Relaxed structures: R-3c Al2O3(01-12) on P41212 TeO2(100)

3 cells of Al2O3(01-12) on 2 of TeO2(100), with [2-1-10] along [010]; the film is strained by +0.6% and −0.9% in the plane and +0.3% along its normal. The learned potential PET-MAD placed the film on the substrate, for up to three pairs of terminations. DFT then relaxed up to 6 Å on each side of the interface, with the rest of the substrate held and the rest of the film rigid, and the same atoms of each slab alone.

The strained slab of R-3c Al2O3(01-12) alone (60 Al and 90 O atoms), relaxed in r2SCAN+rVV10:
150
Lattice="4.7759 0 0 0 15.2001 0 0 0 30.24" pbc="T T F"
O 0.571 0.932 7.13
O 4.491 3.465 7.13
O 0.571 5.998 7.13
O 4.491 8.532 7.13
O 0.571 11.065 7.13
O 4.491 13.599 7.13
Al 3.86 1.808 7.534
Al 1.202 4.341 7.534
Al 3.86 6.874 7.534
Al 1.202 9.408 7.534
Al 3.86 11.941 7.534
Al 1.202 14.474 7.534
O 2.79 0.356 8.047
O 2.272 2.889 8.048
O 2.79 5.423 8.048
O 2.272 7.956 8.048
O 2.79 10.49 8.048
O 2.273 13.023 8.047
Al 1.351 1.465 8.818
Al 3.711 3.999 8.818
Al 1.351 6.532 8.818
Al 3.711 9.066 8.818
Al 1.351 11.599 8.818
Al 3.711 14.132 8.818
O 4.459 2.193 9.268
O 0.603 4.726 9.268
O 4.459 7.26 9.268
O 0.603 9.793 9.268
O 4.459 12.327 9.268
O 0.603 14.86 9.268
O 2.073 1.386 10.542
O 2.989 3.919 10.542
O 2.072 6.453 10.542
O 2.989 8.986 10.542
O 2.072 11.519 10.542
O 2.989 14.053 10.542
Al 3.724 2.143 10.934
Al 1.338 4.676 10.934
Al 3.723 7.209 10.934
Al 1.339 9.743 10.934
Al 3.723 12.276 10.934
Al 1.338 14.809 10.934
O 4.654 0.719 11.649
O 0.408 3.253 11.649
O 4.654 5.786 11.649
O 0.408 8.319 11.649
O 4.654 10.853 11.649
O 0.408 13.386 11.649
Al 1.337 1.828 12.345
Al 3.724 4.362 12.344
Al 1.337 6.895 12.345
Al 3.724 9.428 12.344
Al 1.337 11.962 12.345
Al 3.724 14.495 12.344
O 2.065 0.05 12.698
O 2.996 2.582 12.698
O 2.065 5.117 12.698
O 2.996 7.649 12.698
O 2.065 10.183 12.698
O 2.996 12.716 12.698
O 0.608 1.743 14.048
O 4.454 4.276 14.047
O 0.608 6.81 14.048
O 4.454 9.342 14.047
O 0.608 11.877 14.048
O 4.454 14.409 14.047
Al 3.726 2.498 14.401
Al 1.335 5.031 14.401
Al 3.726 7.565 14.401
Al 1.335 10.098 14.401
Al 3.726 12.631 14.401
Al 1.335 15.165 14.401
O 2.797 1.071 15.114
O 2.265 3.604 15.113
O 2.797 6.137 15.114
O 2.265 8.671 15.113
O 2.797 11.204 15.114
O 2.265 13.738 15.113
Al 1.336 2.177 15.826
Al 3.725 4.711 15.827
Al 1.336 7.244 15.826
Al 3.725 9.777 15.827
Al 1.336 12.311 15.826
Al 3.725 14.844 15.827
O 0.608 0.398 16.18
O 4.453 2.932 16.18
O 0.608 5.465 16.18
O 4.453 7.999 16.18
O 0.608 10.531 16.18
O 4.453 13.066 16.18
O 2.066 2.091 17.53
O 2.996 4.626 17.53
O 2.066 7.158 17.53
O 2.996 9.693 17.53
O 2.066 12.225 17.53
O 2.996 14.759 17.53
Al 1.338 0.314 17.884
Al 3.723 2.847 17.883
Al 1.338 5.38 17.884
Al 3.723 7.914 17.883
Al 1.338 10.447 17.884
Al 3.723 12.98 17.883
O 4.653 1.42 18.596
O 0.409 3.953 18.597
O 4.653 6.487 18.596
O 0.409 9.02 18.597
O 4.653 11.553 18.596
O 0.409 14.087 18.597
Al 1.337 2.527 19.306
Al 3.724 5.061 19.306
Al 1.337 7.594 19.306
Al 3.724 10.128 19.306
Al 1.337 12.661 19.306
Al 3.724 15.195 19.306
O 2.074 0.752 19.69
O 2.989 3.285 19.69
O 2.074 5.819 19.69
O 2.989 8.352 19.69
O 2.074 10.885 19.69
O 2.989 13.419 19.69
O 0.602 2.475 20.97
O 4.46 5.01 20.969
O 0.602 7.542 20.97
O 4.46 10.076 20.969
O 0.602 12.609 20.97
O 4.46 15.143 20.969
Al 1.353 0.669 21.417
Al 3.709 3.204 21.418
Al 1.353 5.736 21.417
Al 3.709 8.27 21.418
Al 1.353 10.802 21.417
Al 3.709 13.337 21.418
O 2.789 1.783 22.196
O 2.273 4.316 22.195
O 2.789 6.849 22.196
O 2.273 9.382 22.195
O 2.789 11.916 22.196
O 2.273 14.449 22.195
Al 3.861 0.331 22.702
Al 1.201 2.864 22.702
Al 3.861 5.398 22.702
Al 1.201 7.931 22.702
Al 3.861 10.465 22.702
Al 1.201 12.997 22.702
O 0.571 1.21 23.11
O 4.492 3.744 23.11
O 0.571 6.276 23.11
O 4.492 8.81 23.11
O 0.571 11.343 23.11
O 4.492 13.877 23.11
